Relaxed point defects in CdSnGeO5 (C2/c)

Each is one defect in a periodic cell, named by the atoms that it adds and removes. Nearby atoms may have rearranged, and its site needn't be the most stable one. Unless it was free, the lattice is the bulk crystal's, which may come from another functional.

One interstitial Ge atom (Cd10Ge11O50Sn10, charge +3, atomic moments summing to 0.7 μB), loosely relaxed in r2SCAN:
81
Lattice="6.3721 4.4684 -6.7247 7.2353 4.4684 6.6844 10.2055 -4.4684 -0.0302" pbc="T T T"
O 13.691 1.854 -5.887
Ge 12.427 2.834 -5.129
O 9.045 3.719 -5.087
Cd 15.688 1.372 -4.826
O 17.899 1.804 -4.256
O 11.254 1.867 -4.238
O 13.156 3.925 -3.915
O 6.337 3.831 -3.797
Sn 11.681 -0.011 -3.451
Sn 15.073 4.413 -3.414
Sn 8.303 4.493 -3.382
O 13.693 0.502 -3.022
O 10.257 4.992 -2.937
O 6.865 0.424 -2.732
O 12.148 -1.86 -2.622
O 15.482 2.548 -2.542
O 8.762 2.663 -2.479
Cd 4.391 2.96 -2.249
Cd 11.02 3.03 -1.912
O 14.491 5.266 -1.753
Ge 10.983 -2.848 -1.725
O 4.149 0.836 -1.734
O 11.166 0.841 -1.723
O 17.67 0.818 -1.724
Ge 7.588 1.627 -1.663
Ge 14.245 1.561 -1.724
Ge 10.946 6.096 -1.739
Cd 7.504 -1.445 -1.555
Cd 17.591 2.957 -1.164
O 9.797 -1.791 -0.937
O 19.982 2.648 -0.94
O 6.362 2.61 -0.837
O 13.181 2.582 -0.776
O 11.722 4.93 -0.662
O 1.47 0.437 -0.594
O 14.84 0.277 -0.515
O 18.476 5.005 -0.47
O 8.312 0.546 -0.439
Sn 10.249 0.052 -0.17
Sn 13.67 4.508 -0.109
Sn 3.424 0.05 -0.042
Sn 6.864 4.41 -0.029
Sn 20.457 4.439 -0.026
O 5.402 -0.531 0.393
O 15.647 3.907 0.356
O 22.42 4.015 0.44
O 12.198 -0.513 0.622
O 8.743 3.979 0.564
O 14.147 6.374 0.646
Ge 14.086 -0.894 0.869
O 3.962 1.828 0.869
O 10.705 1.802 0.862
O 17.385 1.786 0.862
Cd 16.373 5.996 1.431
O 15.894 -0.733 1.536
Cd 12.872 1.77 1.629
O 19.645 3.621 1.587
O 13.008 3.884 1.638
Ge 12.958 7.297 1.551
O 9.839 -0.773 1.73
Ge 9.499 2.819 1.659
Ge 16.227 2.88 1.688
Cd 9.425 5.91 1.814
Cd 6.007 1.422 1.852
Ge 11.658 -0.923 2.384
O 11.738 6.308 2.395
O 8.291 1.8 2.472
O 15.042 1.854 2.487
O 13.532 -0.452 2.619
O 10.204 3.944 2.825
O 16.94 4.061 2.783
Sn 12.16 4.472 3.326
Sn 15.538 0.078 3.427
O 17.493 0.515 3.748
O 10.884 0.23 3.8
O 12.564 2.524 3.967
O 5.764 2.635 4.103
O 14.677 0.843 5.011
Ge 11.482 1.573 4.973
Cd 8.061 2.992 4.969
O 10.28 2.591 5.769

One interstitial Sn atom (Cd10Ge10O50Sn11, charge +4), loosely relaxed in r2SCAN:
81
Lattice="6.3721 4.4684 -6.7247 7.2353 4.4684 6.6844 10.2055 -4.4684 -0.0302" pbc="T T T"
O 13.493 1.926 -6.028
Cd 15.868 1.62 -5.34
O 8.829 3.785 -5.148
Cd 8.939 1.615 -5.018
Ge 12.42 2.776 -4.901
O 17.922 1.863 -4.272
O 11.12 1.778 -4.243
O 6.376 3.682 -3.577
Sn 11.667 -0.043 -3.416
O 13.397 3.217 -3.431
Sn 8.308 4.485 -3.402
O 13.678 0.478 -3.167
O 10.266 5.185 -3.153
O 6.853 0.658 -3.09
O 12.259 -1.866 -2.606
O 8.84 2.638 -2.557
O 15.792 2.683 -2.554
Ge 14.327 1.783 -2.202
Cd 14.532 -1.523 -2.11
Ge 11.027 -2.866 -1.831
Ge 7.594 1.611 -1.818
Ge 11.053 6.045 -1.831
O 11.225 0.788 -1.653
O 18.072 0.797 -1.692
Cd 10.905 2.93 -1.72
O 14.447 5.149 -1.667
O 4.38 0.793 -1.588
Cd 7.525 -1.519 -1.479
Cd 17.789 2.938 -1.496
O 15.209 0.387 -1.056
O 1.524 0.347 -0.78
O 8.312 0.373 -0.766
O 20.223 2.559 -0.83
O 11.757 4.727 -0.849
O 10.013 -1.9 -0.735
O 6.595 2.547 -0.679
O 18.55 4.817 -0.707
O 13.598 2.314 -0.598
Sn 10.211 0.057 -0.115
Sn 6.955 4.476 -0.133
Sn 3.451 0.051 0.014
Sn 13.619 4.403 0.015
Sn 20.47 4.433 -0.031
O 12.345 -0.254 0.633
Sn 14.216 0.671 0.636
O 17.247 1.943 0.583
O 3.746 1.971 0.746
O 10.446 1.954 0.682
O 22.396 4.132 0.67
O 15.562 4.192 0.702
O 13.88 6.357 0.662
O 8.686 4.166 0.832
O 5.381 -0.33 0.918
O 15.852 -0.499 1.376
Cd 6.01 1.683 1.495
O 19.489 3.671 1.529
O 9.53 -0.673 1.61
O 12.719 3.611 1.623
Ge 16.278 2.924 1.692
Ge 12.87 7.33 1.731
Ge 12.825 -1.656 1.764
Ge 9.359 2.848 1.779
Cd 9.413 6.006 1.771
O 14.933 1.802 2.208
Cd 12.093 1.589 2.255
O 8.106 1.75 2.411
O 11.609 6.289 2.457
O 13.618 -0.407 2.778
O 10.219 3.699 3.062
O 16.963 3.717 3.087
Sn 8.793 0.008 3.337
Sn 12.151 4.479 3.343
Sn 15.608 0.02 3.389
O 17.48 0.748 3.507
O 10.677 0.772 3.746
O 5.908 2.629 4.094
O 12.66 2.659 4.294
O 14.945 0.801 5.052
Ge 11.434 1.642 5.108
Cd 8.038 2.848 5.253
O 10.352 2.568 6.105

One interstitial Sn atom (Cd10Ge10O50Sn11, charge +2), loosely relaxed in r2SCAN:
81
Lattice="6.3721 4.4684 -6.7247 7.2353 4.4684 6.6844 10.2055 -4.4684 -0.0302" pbc="T T T"
O 13.572 1.941 -6.016
Ge 12.428 2.893 -5.066
O 8.884 3.676 -5.088
Cd 15.67 1.504 -4.934
O 11.189 1.911 -4.272
O 17.842 1.735 -4.171
O 13.201 3.904 -3.84
O 6.303 3.751 -3.72
Sn 11.566 0.065 -3.459
Sn 8.274 4.393 -3.331
O 13.608 0.743 -3.012
Cd 14.185 -1.413 -2.875
O 10.234 4.968 -2.928
O 11.941 -1.917 -2.848
O 6.862 0.536 -2.827
O 15.596 2.636 -2.59
O 8.784 2.65 -2.378
O 14.366 5.239 -1.754
O 11.029 0.753 -1.691
O 17.862 0.819 -1.672
Ge 14.365 1.707 -1.732
Cd 10.986 2.959 -1.722
Ge 10.914 6.042 -1.699
Cd 7.599 -1.495 -1.64
O 4.218 0.863 -1.636
Ge 7.581 1.602 -1.627
Cd 17.653 2.991 -1.526
O 9.826 -1.871 -0.919
O 13.134 2.613 -0.872
O 20.036 2.582 -0.769
O 1.49 0.418 -0.681
O 6.496 2.669 -0.687
O 11.65 4.897 -0.578
O 8.284 0.427 -0.515
O 18.476 4.887 -0.54
O 15.236 0.822 -0.443
Sn 14.567 -1.27 -0.317
Sn 13.6 4.439 -0.072
Sn 20.464 4.484 -0.051
Sn 3.382 -0.021 -0.008
Sn 10.241 -0.028 -0.045
Sn 7.003 4.55 0.065
O 15.571 3.878 0.318
O 22.455 4.096 0.52
O 12.237 -0.507 0.575
O 5.326 -0.33 0.63
O 8.862 4.055 0.643
O 14.126 6.32 0.63
O 10.673 1.837 0.81
O 17.513 1.898 0.904
O 3.684 1.803 1.125
Cd 16.323 5.954 1.383
O 5.71 3.66 1.473
Ge 13.015 7.311 1.532
Ge 16.195 2.86 1.617
Cd 9.528 6.008 1.575
O 9.559 -0.795 1.654
Ge 9.555 2.841 1.735
O 12.941 3.689 1.671
O 19.85 3.759 1.699
Cd 12.796 1.518 1.797
Ge 12.627 -1.623 1.908
Cd 6.008 1.425 2.051
O 11.769 6.19 2.221
O 15.068 1.842 2.514
O 8.284 1.878 2.507
O 16.872 4.106 2.685
O 13.44 -0.506 3.001
O 10.247 3.877 2.981
Sn 8.783 0.012 3.309
Sn 15.455 -0.024 3.311
Sn 12.191 4.439 3.374
O 17.429 0.361 3.725
O 10.736 0.531 3.785
O 5.706 2.561 4.098
O 12.66 2.593 4.205
Ge 18.142 1.539 4.858
Cd 8.066 2.935 4.906
O 14.84 0.771 5.012
Ge 11.456 1.579 5.005
O 10.297 2.549 5.922

One interstitial Sn atom (Cd10Ge10O50Sn11, charge +3, atomic moments summing to 0.9 μB), loosely relaxed in r2SCAN:
81
Lattice="6.3721 4.4684 -6.7247 7.2353 4.4684 6.6844 10.2055 -4.4684 -0.0302" pbc="T T T"
O 13.493 1.922 -6.045
Cd 15.872 1.612 -5.345
O 8.846 3.757 -5.138
Cd 8.965 1.594 -5.023
Ge 12.436 2.787 -4.916
O 17.901 1.795 -4.277
O 11.144 1.79 -4.241
O 6.377 3.66 -3.567
O 13.408 3.244 -3.458
Sn 11.697 -0.027 -3.407
Sn 8.312 4.463 -3.391
O 13.707 0.495 -3.191
O 6.856 0.669 -3.09
O 10.261 5.182 -3.147
O 12.265 -1.862 -2.596
O 15.817 2.717 -2.57
O 8.861 2.633 -2.534
Ge 14.356 1.806 -2.225
Cd 14.552 -1.507 -2.081
Ge 11.028 -2.869 -1.833
Ge 7.6 1.614 -1.81
Ge 11.041 6.055 -1.832
O 18.064 0.78 -1.682
Cd 10.939 2.919 -1.672
O 14.468 5.183 -1.67
O 4.373 0.793 -1.596
O 11.243 0.777 -1.636
Cd 7.553 -1.532 -1.526
Cd 17.814 2.928 -1.517
O 15.208 0.445 -1.057
O 9.961 -1.919 -0.773
O 1.526 0.358 -0.761
O 8.317 0.368 -0.772
O 20.212 2.549 -0.809
O 11.754 4.753 -0.841
O 13.553 2.414 -0.713
O 6.58 2.558 -0.693
O 18.54 4.818 -0.714
Sn 10.218 0.025 -0.103
Sn 6.925 4.493 -0.114
Sn 3.455 0.048 0.02
Sn 13.629 4.416 0.001
Sn 20.467 4.434 -0.037
Sn 14.125 0.745 0.621
O 17.287 1.959 0.602
O 12.197 -0.406 0.653
O 10.441 1.94 0.683
O 22.399 4.122 0.667
O 15.565 4.176 0.71
O 13.894 6.365 0.663
O 3.75 1.939 0.773
O 8.685 4.163 0.815
O 5.392 -0.326 0.902
O 15.832 -0.498 1.373
Cd 5.996 1.699 1.494
O 19.503 3.679 1.535
O 9.441 -0.685 1.591
O 12.728 3.626 1.613
Ge 16.301 2.924 1.717
Ge 12.871 7.324 1.734
Ge 12.812 -1.694 1.79
Ge 9.364 2.853 1.769
Cd 9.407 6.009 1.759
Cd 12.133 1.557 2.236
O 15.009 1.82 2.316
O 8.097 1.773 2.405
O 11.604 6.292 2.457
O 13.58 -0.525 2.896
O 10.218 3.713 3.05
O 16.995 3.768 3.079
Sn 8.786 0.031 3.328
Sn 12.154 4.479 3.335
Sn 15.584 0.016 3.367
O 17.493 0.709 3.524
O 10.672 0.799 3.719
O 5.907 2.634 4.109
O 12.663 2.663 4.289
O 14.943 0.78 5.053
Ge 11.434 1.645 5.092
Cd 8.02 2.876 5.242
O 10.357 2.569 6.098

O in place of one Cd atom (Cd9Ge10O51Sn10, charge -2), loosely relaxed in r2SCAN:
80
Lattice="6.3721 4.4684 -6.7247 7.2353 4.4684 6.6844 10.2055 -4.4684 -0.0302" pbc="T T T"
O 13.395 1.94 -6.181
O 15.648 0.003 -5.731
Cd 9.038 1.546 -5.056
Ge 12.433 2.882 -5.067
O 8.899 3.739 -5.064
Ge 5.741 2.89 -4.894
O 11.242 1.866 -4.241
O 18.142 1.908 -4.012
O 13.149 3.9 -3.818
Sn 11.703 0.028 -3.385
O 6.468 3.436 -3.376
Sn 8.287 4.449 -3.308
O 6.859 0.509 -2.891
O 13.659 0.522 -2.885
O 10.267 4.86 -2.852
O 12.13 -1.904 -2.708
O 8.842 2.605 -2.452
O 15.565 2.756 -2.377
Cd 14.547 -1.446 -1.896
Cd 17.789 2.976 -1.925
Ge 10.946 -2.85 -1.77
O 11.019 0.77 -1.673
O 17.788 0.78 -1.66
O 4.205 0.851 -1.657
Ge 7.551 1.645 -1.721
Ge 14.386 1.638 -1.721
O 14.348 5.299 -1.734
Ge 10.936 6.062 -1.741
Cd 7.51 -1.479 -1.571
Cd 10.966 2.955 -1.605
O 9.77 -1.77 -1.07
O 19.921 2.611 -1.006
O 13.211 2.591 -0.781
O 6.453 2.577 -0.689
O 18.375 4.845 -0.69
O 1.495 0.479 -0.63
O 8.234 0.469 -0.575
O 15.084 0.453 -0.605
O 11.666 4.958 -0.561
Sn 20.336 4.483 -0.135
Sn 10.157 -0.039 -0.025
Sn 17.036 0.033 -0.004
Sn 3.392 0.061 0.012
O 22.166 3.464 0.013
Sn 13.616 4.513 -0.036
O 12.111 -0.504 0.464
O 15.553 4.059 0.492
O 5.312 -0.344 0.635
O 8.791 4.11 0.623
O 10.597 1.911 0.725
O 17.447 1.893 0.833
O 14.061 6.352 0.812
O 3.787 1.883 0.882
Cd 12.866 1.512 1.499
O 9.426 -0.783 1.633
Ge 16.261 2.917 1.637
O 12.828 3.704 1.635
O 19.703 3.749 1.594
Ge 12.8 -1.587 1.677
Cd 6.033 1.545 1.696
Ge 9.472 2.875 1.696
O 6.016 3.735 1.651
Cd 9.458 6.017 1.731
O 15.069 1.904 2.448
O 8.236 1.88 2.474
O 11.669 6.342 2.469
O 13.52 -0.358 2.74
O 16.983 4.062 2.771
O 10.192 3.915 2.936
Sn 8.723 -0.004 3.286
Sn 15.483 0.034 3.28
Sn 12.142 4.485 3.34
O 10.649 0.664 3.692
O 17.453 0.437 3.808
O 5.683 2.559 4.008
O 12.584 2.682 4.255
O 14.763 0.796 4.944
Ge 11.354 1.639 4.975
Cd 7.932 2.996 5.033
O 10.244 2.617 5.946

O in place of one Cd atom (Cd9Ge10O51Sn10, charge -1, atomic moments summing to 0.9 μB), loosely relaxed in r2SCAN:
80
Lattice="6.3721 4.4684 -6.7247 7.2353 4.4684 6.6844 10.2055 -4.4684 -0.0302" pbc="T T T"
O 13.367 1.972 -6.2
O 15.538 -0.202 -5.501
Ge 12.413 2.904 -5.064
O 8.874 3.727 -5.058
Ge 5.91 2.667 -4.671
O 11.238 1.846 -4.271
O 18.135 1.889 -4.026
O 13.13 3.901 -3.81
Sn 11.714 0.027 -3.379
O 6.543 3.446 -3.261
Sn 8.37 4.468 -3.278
O 6.815 0.649 -2.996
O 10.33 4.956 -2.902
O 13.668 0.474 -2.842
O 12.163 -1.895 -2.678
O 8.893 2.663 -2.369
O 15.575 2.729 -2.412
Cd 17.776 2.956 -1.931
Ge 10.944 -2.855 -1.807
Ge 7.544 1.692 -1.757
O 4.183 0.822 -1.653
O 11.018 0.762 -1.676
Ge 14.398 1.628 -1.725
O 14.387 5.278 -1.742
Ge 10.984 6.095 -1.723
Cd 7.55 -1.478 -1.643
Cd 14.355 -1.465 -1.572
O 17.854 0.793 -1.631
Cd 10.986 2.958 -1.56
O 9.776 -1.802 -1.057
O 19.986 2.629 -0.922
O 13.215 2.589 -0.802
O 1.438 0.416 -0.676
O 8.21 0.444 -0.67
O 6.468 2.573 -0.654
O 18.285 4.834 -0.731
O 15.095 0.484 -0.561
O 11.681 4.962 -0.555
Sn 20.21 4.562 -0.165
Sn 13.628 4.493 -0.051
Sn 3.342 0.05 0.009
Sn 10.133 -0.043 -0.047
Sn 17.048 0.035 0.004
O 22.209 3.717 0.071
O 12.101 -0.466 0.486
O 15.556 4.028 0.479
O 5.258 -0.327 0.661
O 10.569 1.914 0.694
O 8.796 4.129 0.665
O 3.72 1.935 0.765
O 17.442 1.893 0.83
O 14.092 6.339 0.79
Cd 12.854 1.512 1.495
Cd 16.367 5.987 1.48
O 9.378 -0.802 1.593
Cd 6.063 1.543 1.593
Ge 16.259 2.906 1.649
O 5.983 3.714 1.643
O 12.817 3.695 1.63
O 19.714 3.777 1.583
Ge 12.776 -1.576 1.681
Ge 9.471 2.86 1.697
Cd 9.458 6.049 1.669
O 11.665 6.271 2.419
O 8.21 1.875 2.46
O 15.052 1.917 2.474
O 13.518 -0.388 2.769
O 16.993 4.051 2.77
O 10.178 3.816 3.009
Sn 8.713 -0.03 3.263
Sn 15.482 0.041 3.273
Sn 12.112 4.456 3.348
O 10.64 0.696 3.613
O 17.461 0.504 3.701
O 5.759 2.654 4.141
O 12.606 2.682 4.275
Cd 8.044 2.982 4.791
O 14.76 0.789 4.947
Ge 11.319 1.651 4.913
O 10.243 2.597 5.949

O in place of one Ge atom (Cd10Ge9O51Sn10, charge +2), loosely relaxed in r2SCAN:
80
Lattice="6.3721 4.4684 -6.7247 7.2353 4.4684 6.6844 10.2055 -4.4684 -0.0302" pbc="T T T"
O 13.58 1.901 -5.975
Cd 15.832 1.458 -5.068
Ge 12.441 2.932 -5.109
O 8.981 3.608 -5.017
O 18.049 1.783 -4.356
O 11.327 1.96 -4.133
O 13.211 4.173 -4.092
O 6.342 3.924 -3.81
Sn 11.693 0.037 -3.373
Sn 15.176 4.407 -3.415
Sn 8.289 4.47 -3.356
O 10.251 5.042 -2.995
O 13.669 0.457 -2.911
O 6.895 0.434 -2.825
O 15.589 2.562 -2.588
O 12.131 -1.806 -2.486
O 8.753 2.646 -2.472
O 3.855 0.636 -1.862
Cd 10.993 3.022 -1.879
Cd 14.348 -1.489 -1.768
O 14.409 5.286 -1.822
Ge 10.945 6.101 -1.752
Ge 10.935 -2.869 -1.732
O 10.927 0.825 -1.667
O 17.838 0.764 -1.66
Ge 7.588 1.607 -1.682
Ge 14.379 1.576 -1.74
Cd 7.526 -1.544 -1.594
Cd 17.718 2.966 -1.515
O 13.176 2.646 -1.033
O 9.762 -1.88 -0.86
O 19.987 2.606 -0.876
O 6.329 2.551 -0.849
O 11.662 4.905 -0.661
O 15.067 0.446 -0.567
O 1.36 0.414 -0.537
O 8.208 0.459 -0.487
O 18.448 4.971 -0.52
Sn 13.6 4.452 -0.158
Sn 10.157 -0.034 -0.057
Sn 3.275 -0.049 0.045
Sn 6.802 4.446 0.01
Sn 20.413 4.447 -0.037
O 5.268 -0.459 0.427
O 15.531 3.95 0.413
O 22.371 4.029 0.509
O 12.098 -0.308 0.61
O 3.715 1.912 0.564
O 8.832 4.07 0.577
O 14.012 6.286 0.738
O 17.408 1.878 0.751
O 10.376 1.984 0.934
Cd 6.023 1.498 1.445
O 12.807 3.584 1.503
Cd 16.33 5.915 1.469
Ge 12.836 -1.601 1.597
O 9.482 -0.82 1.629
Ge 16.24 2.872 1.636
O 19.658 3.658 1.647
Ge 12.896 7.324 1.64
O 9.518 2.732 1.721
O 6.074 3.625 1.666
Cd 9.4 5.923 1.778
Cd 12.876 1.434 1.855
O 8.509 2.006 2.335
O 15.092 1.855 2.512
O 11.733 6.279 2.494
O 16.975 4.062 2.73
O 13.628 -0.589 2.805
Sn 12.305 4.435 3.188
Sn 15.554 -0.017 3.321
O 17.514 0.547 3.7
O 10.275 4.413 3.705
O 10.737 0.458 3.813
O 12.555 2.596 4.096
O 5.818 2.652 4.236
O 14.774 0.755 4.991
Ge 11.383 1.601 4.998
Cd 7.97 2.989 5.013
O 10.198 2.543 5.916

O in place of one Ge atom (Cd10Ge9O51Sn10, charge -2), loosely relaxed in r2SCAN:
80
Lattice="6.3721 4.4684 -6.7247 7.2353 4.4684 6.6844 10.2055 -4.4684 -0.0302" pbc="T T T"
O 13.764 1.791 -5.859
Ge 12.521 2.879 -5.178
Cd 9.121 1.525 -5.117
O 9.144 3.686 -5.027
Cd 15.842 1.562 -4.843
O 11.394 1.882 -4.283
O 13.264 4.222 -4.26
O 18.197 1.879 -4.162
O 6.353 4.062 -4.138
Sn 11.687 0.013 -3.446
Sn 8.296 4.432 -3.383
O 13.619 0.411 -2.791
O 12.003 -1.924 -2.693
O 6.773 0.378 -2.743
O 15.36 2.611 -2.669
O 8.569 2.549 -2.597
O 10.181 4.736 -2.616
O 17.443 0.759 -1.92
O 10.837 0.78 -1.832
O 14.191 5.262 -1.809
Ge 10.934 -2.864 -1.653
O 4.112 0.876 -1.658
Ge 14.272 1.624 -1.666
Ge 10.886 6.073 -1.717
Ge 7.494 1.551 -1.631
Cd 17.657 2.913 -1.64
Cd 14.172 -1.433 -1.546
O 19.865 2.691 -1.065
O 9.683 -1.877 -0.887
O 13.094 2.667 -0.877
Cd 10.474 3.021 -0.925
O 6.339 2.563 -0.74
O 1.489 0.492 -0.47
O 8.257 0.462 -0.468
O 15.043 0.539 -0.492
O 18.468 5.09 -0.366
O 11.649 5.223 -0.37
Sn 10.288 -0.06 -0.096
Sn 20.41 4.442 -0.063
Sn 6.898 4.485 -0.065
Sn 13.558 4.495 -0.069
Sn 3.451 -0.024 -0.007
O 12.202 -1.034 0.062
O 5.391 -0.745 0.197
O 22.331 3.755 0.178
O 8.846 4.178 0.216
O 15.504 3.938 0.311
O 17.421 1.955 0.64
O 10.909 1.607 0.722
O 14.121 6.295 0.81
O 4.008 1.726 0.975
Ge 12.924 -1.671 1.537
Ge 16.233 2.898 1.538
Cd 9.478 5.825 1.535
Ge 12.841 7.294 1.523
Cd 6.246 1.665 1.594
O 19.749 3.601 1.616
O 9.64 -0.753 1.695
O 6.162 3.819 1.667
O 12.813 3.786 1.655
Cd 12.766 1.602 1.766
O 9.837 2.803 2.379
O 13.562 -0.337 2.507
O 15.129 1.953 2.538
O 11.711 6.359 2.516
O 16.971 4.101 2.6
O 8.593 2.158 2.826
O 9.97 4.087 3.088
Sn 15.473 0.033 3.28
Sn 8.794 0.082 3.305
Sn 12.066 4.511 3.353
O 5.577 2.546 3.949
O 17.354 0.41 4.002
O 10.693 0.331 4.061
O 12.442 2.579 4.055
O 14.579 0.785 4.911
Cd 7.957 2.995 5.004
Cd 14.74 2.958 5.019
Ge 11.389 1.602 5.081
O 10.151 2.602 5.855

O in place of one Ge atom (Cd10Ge9O51Sn10, charge +1, atomic moments summing to 0.9 μB), loosely relaxed in r2SCAN:
80
Lattice="6.3721 4.4684 -6.7247 7.2353 4.4684 6.6844 10.2055 -4.4684 -0.0302" pbc="T T T"
O 13.581 1.902 -5.961
Ge 12.429 2.929 -5.099
Cd 15.819 1.448 -5.034
O 8.992 3.612 -5.01
O 18.064 1.76 -4.414
O 11.313 1.948 -4.137
O 13.203 4.162 -4.083
O 6.333 3.914 -3.825
Sn 11.687 0.036 -3.366
Sn 8.276 4.478 -3.358
O 10.231 5.028 -2.957
O 13.66 0.455 -2.89
O 6.877 0.454 -2.839
O 15.552 2.577 -2.6
O 12.129 -1.804 -2.479
O 8.739 2.654 -2.466
O 3.864 0.65 -1.853
O 14.405 5.282 -1.809
Ge 10.943 6.111 -1.752
Ge 10.934 -2.87 -1.73
Cd 14.33 -1.473 -1.708
O 10.907 0.821 -1.672
O 17.718 0.817 -1.744
Ge 7.577 1.606 -1.68
Ge 14.37 1.586 -1.727
Cd 10.931 3.018 -1.749
Cd 7.533 -1.543 -1.611
Cd 17.697 2.989 -1.505
O 13.164 2.648 -1.008
O 9.758 -1.877 -0.867
O 19.982 2.624 -0.885
O 6.338 2.561 -0.839
O 1.373 0.4 -0.558
O 15.068 0.463 -0.553
O 11.661 4.932 -0.643
O 8.201 0.441 -0.504
O 18.455 5.002 -0.483
Sn 13.6 4.468 -0.154
Sn 10.163 -0.03 -0.036
Sn 6.841 4.479 -0.002
Sn 20.412 4.459 -0.03
Sn 3.285 -0.049 0.05
O 5.277 -0.464 0.424
O 15.523 3.983 0.432
O 12.133 -0.368 0.531
O 22.363 4.031 0.504
O 8.83 4.201 0.464
O 3.76 1.898 0.568
O 17.379 1.932 0.721
O 14.019 6.289 0.748
O 10.51 1.832 1.006
Cd 6.145 1.514 1.434
O 12.823 3.595 1.508
Cd 16.326 5.924 1.489
Ge 12.855 -1.615 1.571
O 9.494 -0.85 1.637
Ge 16.218 2.885 1.641
O 6.062 3.653 1.647
Ge 12.887 7.318 1.627
O 19.663 3.658 1.654
Cd 9.423 5.917 1.7
Cd 12.816 1.426 1.823
O 9.63 2.606 1.81
O 8.532 1.887 2.369
O 15.07 1.868 2.517
O 11.717 6.272 2.47
O 16.963 4.059 2.747
O 13.608 -0.581 2.789
Sn 12.286 4.436 3.182
Sn 8.808 -0.038 3.299
Sn 15.537 -0.013 3.304
O 17.498 0.546 3.706
O 10.27 4.42 3.722
O 10.755 0.417 3.865
O 12.553 2.6 4.097
O 5.809 2.652 4.213
Cd 8.028 2.99 4.885
O 14.755 0.754 4.982
Ge 11.393 1.603 5.01
O 10.2 2.549 5.91

O in place of one Ge atom (Cd10Ge9O51Sn10, charge -1, atomic moments summing to 0.9 μB), loosely relaxed in r2SCAN:
80
Lattice="6.3721 4.4684 -6.7247 7.2353 4.4684 6.6844 10.2055 -4.4684 -0.0302" pbc="T T T"
O 13.753 1.828 -5.894
Ge 12.512 2.889 -5.173
Cd 9.129 1.52 -5.111
O 9.123 3.683 -5.036
Cd 15.86 1.543 -4.922
O 11.392 1.885 -4.28
O 18.176 1.868 -4.167
O 13.26 4.215 -4.233
O 6.336 4.047 -4.075
Sn 11.692 0.023 -3.428
Sn 8.297 4.424 -3.384
O 13.62 0.39 -2.764
O 12.007 -1.912 -2.689
O 6.789 0.372 -2.733
O 15.395 2.576 -2.662
O 8.59 2.547 -2.594
O 10.19 4.744 -2.635
O 17.55 0.756 -1.854
O 10.839 0.805 -1.811
O 14.216 5.264 -1.812
Ge 10.926 -2.851 -1.662
O 4.052 0.829 -1.719
Ge 14.292 1.605 -1.662
Ge 10.899 6.063 -1.714
Ge 7.507 1.557 -1.63
Cd 17.679 2.924 -1.644
Cd 14.155 -1.461 -1.522
O 19.888 2.654 -0.991
Cd 10.57 2.998 -1.02
O 9.689 -1.853 -0.886
O 13.113 2.661 -0.888
O 6.33 2.567 -0.763
O 15.058 0.533 -0.473
O 1.467 0.525 -0.445
O 8.258 0.489 -0.442
O 18.464 5.069 -0.4
O 11.66 5.179 -0.386
Sn 10.28 -0.029 -0.072
Sn 13.584 4.484 -0.073
Sn 20.419 4.465 -0.07
Sn 3.421 -0.031 -0.023
Sn 6.874 4.471 -0.043
O 12.188 -0.967 0.09
O 5.381 -0.665 0.244
O 22.361 3.813 0.214
O 15.531 3.942 0.325
O 8.865 4.128 0.28
O 17.446 1.928 0.67
O 10.902 1.656 0.758
O 14.11 6.318 0.777
O 3.965 1.751 0.904
Ge 12.898 -1.666 1.54
Cd 6.16 1.593 1.541
Ge 16.256 2.892 1.549
Cd 9.526 5.916 1.457
Ge 12.846 7.304 1.543
O 19.769 3.653 1.623
O 12.851 3.766 1.649
O 9.624 -0.752 1.695
O 6.196 3.752 1.682
Cd 12.805 1.577 1.756
O 9.551 2.942 2.195
O 13.576 -0.368 2.529
O 15.145 1.926 2.522
O 11.695 6.323 2.467
O 16.981 4.095 2.621
O 8.564 2.196 2.884
O 9.938 4.047 3.022
Sn 8.781 0.031 3.32
Sn 15.494 0.014 3.277
Sn 12.102 4.498 3.332
O 10.683 0.339 4.029
O 17.366 0.4 4.008
O 5.603 2.549 3.991
O 12.425 2.574 4.041
O 14.592 0.777 4.9
Cd 14.764 2.951 5.014
Ge 11.369 1.598 5.068
Cd 7.869 2.998 5.141
O 10.14 2.594 5.857
